Relaxed surfaces of Rh3BSb (P-1)

Miller indices refer to the conventional cell with roughly a = 4.0 Å, b = 4.1 Å, c = 9.2 Å, alpha = 102.0°, beta = 96.0°, gamma = 90.5°. A slab's termination, or an adsorbate's site, needn't be the most stable one. Unless it was free, the lattice is the bulk crystal's, which may come from another functional.

A (001) slab (2 B, 6 Rh and 2 Sb atoms), relaxed in RPBE:
10
Lattice="3.9659 0 0 -0.0357 4.0772 0 0 0 21.3163" pbc="T T F"
Rh 2.47 2.644 7.338
Sb 0.503 0.593 7.463
Rh 2.507 0.578 9.389
Rh 0.489 2.598 9.39
B 2.425 2.695 10.18
B 3.506 1.586 11.136
Rh 1.476 1.683 11.926
Rh 3.424 3.703 11.927
Sb 1.462 3.688 13.853
Rh 3.461 1.637 13.978

A (001) slab with CO added as an adsorbate (4 B, 1 C, 1 O, 12 Rh and 4 Sb atoms), relaxed in RPBE with the first 10 atoms held:
22
Lattice="3.9301 4.0772 0 -4.0016 4.0772 0 0 0 21.3163" pbc="T T F"
Rh -1.496 2.644 6.088
Rh 2.47 2.644 6.088
Sb 0.503 0.593 6.213
Sb 0.468 4.67 6.213
Rh 0.489 2.598 8.14
Rh -1.495 4.655 8.139
Rh 2.471 4.655 8.139
Rh 0.453 6.675 8.14
B -1.541 2.695 8.93
B 2.425 2.695 8.93
B -0.47 1.587 9.878
B -0.503 5.665 9.9
Rh 1.459 1.686 10.675
Rh -0.54 3.697 10.677
Rh 3.412 3.709 10.679
Rh 1.439 5.749 10.679
Sb -2.494 3.67 12.587
Sb 1.46 3.684 12.597
Rh -0.563 5.729 12.674
Rh -0.526 1.651 12.965
C -0.519 1.659 14.84
O -0.519 1.665 16.002
